Relaxed structures: P6/mmm YGa2(11-20) on P63/mmc Zr(10-10)

4 cells of YGa2(11-20) on 7 of Zr(10-10), with [1-10-2] along [1-21-6]; the film is strained by +1.9% and −3.6% in the plane and +0.9% along its normal. The learned potential PET-MAD placed the film on the substrate, for up to three pairs of terminations. DFT then relaxed up to 6 Å on each side of the interface, with the rest of the substrate held and the rest of the film rigid, and the same atoms of each slab alone.

The interface (48 Ga, 24 Y and 70 Zr atoms), relaxed in r2SCAN+rVV10:
142
Lattice="3.2363 10.2802 0 -9.709 5.1401 0 0 0 38.4" pbc="T T F"
Zr -6.489 3.857 6.84
Zr -3.252 3.857 6.84
Zr -0.016 3.857 6.84
Zr -6.489 8.998 6.84
Zr -3.253 8.998 6.84
Zr -0.016 8.998 6.84
Zr -6.489 14.138 6.84
Zr -1.632 1.286 7.726
Zr -8.104 6.426 7.726
Zr -4.868 6.426 7.726
Zr -1.632 6.426 7.726
Zr 1.605 6.426 7.726
Zr -4.868 11.566 7.726
Zr -1.632 11.566 7.726
Zr -4.862 3.86 9.526
Zr -1.626 3.86 9.526
Zr -8.098 9 9.526
Zr -4.862 9 9.526
Zr -1.626 9 9.526
Zr 1.611 9 9.526
Zr -4.862 14.14 9.526
Zr -0.007 1.29 10.435
Zr -6.48 6.43 10.435
Zr -3.243 6.43 10.435
Zr -0.007 6.43 10.435
Zr -6.48 11.57 10.435
Zr -3.243 11.57 10.435
Zr -0.007 11.57 10.435
Zr -6.473 3.855 12.293
Zr -3.236 3.855 12.293
Zr 0 3.855 12.293
Zr -6.473 8.995 12.293
Zr -3.236 8.995 12.293
Zr 0 8.995 12.293
Zr -6.473 14.135 12.293
Zr -1.618 1.285 13.227
Zr -8.091 6.425 13.227
Zr -4.854 6.425 13.227
Zr -1.618 6.425 13.227
Zr 1.618 6.425 13.227
Zr -4.854 11.565 13.227
Zr -1.618 11.565 13.227
Zr 1.649 8.968 15.044
Zr -4.838 3.83 15.146
Zr -1.594 3.864 15.104
Zr -8.099 8.966 15.146
Zr -4.874 9.005 15.119
Zr -1.647 9.07 15.15
Zr -4.823 14.181 15.139
Zr -3.24 6.449 15.939
Zr -0.002 6.394 15.892
Zr -6.461 6.449 15.995
Zr 0.141 11.591 16.005
Zr -0.088 1.24 16.147
Zr -6.45 11.59 16.051
Zr -3.309 11.573 16.057
Zr 0.099 9.011 17.642
Zr 0.042 3.863 17.937
Zr -6.35 3.805 17.959
Zr -3.174 3.816 17.962
Zr -3.37 9.038 17.996
Zr -6.538 9.069 18.085
Zr -6.338 14.118 18.07
Zr -4.859 6.453 18.526
Zr -1.646 6.513 18.519
Zr -1.439 11.3 18.473
Zr -8.018 6.355 18.625
Zr 1.454 6.661 18.59
Zr -4.809 11.582 19.088
Zr -1.647 1.195 19.392
Ga -1.595 3.826 20.212
Ga -4.999 9.063 20.521
Ga -4.413 14.115 20.476
Ga -3.383 5.557 20.718
Ga -2.791 10.228 20.709
Ga -6.701 13.046 20.713
Ga 0.464 2.393 20.827
Y -4.631 2.714 20.98
Ga -0.875 6.123 21.006
Y 0.073 8.928 20.965
Y -7.827 10.191 21.156
Y -6.296 6.457 21.305
Ga 0.699 11.38 22.574
Ga -6.586 4.038 22.89
Y -9.459 5.147 22.905
Y -2.985 7.752 22.945
Ga -1.631 10.539 22.889
Y -4.619 11.591 22.911
Ga -4.306 4.95 22.962
Ga 2.212 7.514 22.976
Ga -8.181 7.956 23.044
Ga -5.88 8.832 22.951
Ga -0.009 6.683 23.116
Y -1.373 3.878 23.151
Ga -1.729 1.461 24.949
Y -4.598 2.581 25.015
Ga -2.664 10.087 25.034
Ga 0.482 2.327 25.123
Ga -3.314 5.412 25.078
Ga -1.117 6.223 25.131
Y -6.242 6.449 25.068
Y 0.239 9.02 25.054
Ga -4.86 9.237 25.075
Y -7.824 10.311 25.099
Ga -6.511 13.156 25.081
Ga -4.289 13.918 25.062
Y -1.366 3.878 27.19
Ga -6.521 4.097 27.175
Ga -4.305 4.948 27.174
Y -9.457 5.163 27.19
Ga -0.048 6.667 27.175
Ga 2.168 7.518 27.174
Y -2.984 7.733 27.19
Ga -8.139 7.952 27.175
Ga -5.923 8.803 27.174
Ga -1.666 10.522 27.175
Ga 0.55 11.373 27.174
Y -4.602 11.588 27.19
Ga -1.695 1.508 29.335
Ga 0.573 2.391 29.33
Y -4.602 2.591 29.277
Ga -3.313 5.363 29.335
Ga -1.046 6.246 29.33
Y -6.221 6.446 29.277
Y 0.252 9.016 29.277
Ga -4.931 9.218 29.335
Ga -2.664 10.101 29.33
Y -7.839 10.301 29.277
Ga -6.549 13.073 29.335
Ga -4.282 13.956 29.33
Y -1.366 3.874 31.28
Y -9.457 5.16 31.28
Y -2.985 7.73 31.28
Y -4.603 11.585 31.28
Ga -6.579 4.088 31.607
Ga -4.257 4.955 31.612
Ga -0.106 6.658 31.607
Ga 2.216 7.525 31.612
Ga -8.197 7.943 31.607
Ga -5.875 8.81 31.612
Ga -1.724 10.513 31.607
Ga 0.597 11.38 31.612

The strained slab of P6/mmm YGa2(11-20) alone (48 Ga and 24 Y atoms), relaxed in r2SCAN+rVV10:
72
Lattice="3.2363 10.2802 0 -9.709 5.1401 0 0 0 25.6" pbc="T T F"
Ga -1.361 1.062 7.302
Ga 0.368 2.881 7.297
Ga -0.846 5.765 7.299
Ga -3.386 5.884 7.298
Ga -4.593 8.76 7.299
Ga -2.864 10.578 7.302
Ga -4.082 13.476 7.298
Ga -6.62 13.588 7.3
Y -4.384 2.688 7.666
Y -6.324 6.385 7.664
Y 0.154 8.958 7.666
Y -7.618 10.401 7.665
Ga -6.496 4.093 9.574
Ga -4.203 4.982 9.572
Ga -0.023 6.664 9.574
Ga 2.268 7.553 9.575
Ga -8.11 7.939 9.558
Ga -5.827 8.848 9.558
Ga -1.636 10.509 9.561
Ga 0.646 11.417 9.561
Y -1.329 3.885 9.814
Y -9.371 5.192 9.813
Y -2.897 7.762 9.815
Y -4.565 11.595 9.813
Y -4.529 2.616 11.736
Y -6.17 6.464 11.736
Y 0.303 9.033 11.737
Y -7.766 10.325 11.735
Ga -1.597 1.504 11.762
Ga 0.609 2.434 11.761
Ga -3.24 5.419 11.767
Ga -0.987 6.228 11.768
Ga -4.834 9.212 11.761
Ga -2.628 10.143 11.763
Ga -6.475 13.129 11.768
Ga -4.223 13.938 11.768
Y -1.303 3.898 13.9
Ga -6.458 4.116 13.884
Ga -4.241 4.967 13.884
Y -9.393 5.183 13.9
Ga 0.015 6.686 13.884
Ga 2.231 7.537 13.884
Y -2.921 7.753 13.9
Ga -8.076 7.971 13.884
Ga -5.86 8.822 13.884
Ga -1.603 10.541 13.884
Ga 0.613 11.392 13.884
Y -4.539 11.608 13.9
Ga -1.631 1.527 16.045
Ga 0.636 2.41 16.04
Y -4.539 2.61 15.986
Ga -3.249 5.382 16.045
Ga -0.982 6.265 16.04
Y -6.157 6.465 15.986
Y 0.315 9.035 15.986
Ga -4.868 9.237 16.045
Ga -2.6 10.12 16.04
Y -7.775 10.32 15.986
Ga -6.486 13.092 16.045
Ga -4.218 13.975 16.04
Y -1.303 3.894 17.99
Y -9.394 5.179 17.99
Y -2.921 7.749 17.99
Y -4.54 11.604 17.99
Ga -6.515 4.107 18.317
Ga -4.194 4.974 18.322
Ga -0.043 6.677 18.317
Ga 2.279 7.544 18.322
Ga -8.133 7.963 18.317
Ga -5.812 8.829 18.322
Ga -1.661 10.532 18.317
Ga 0.661 11.399 18.322
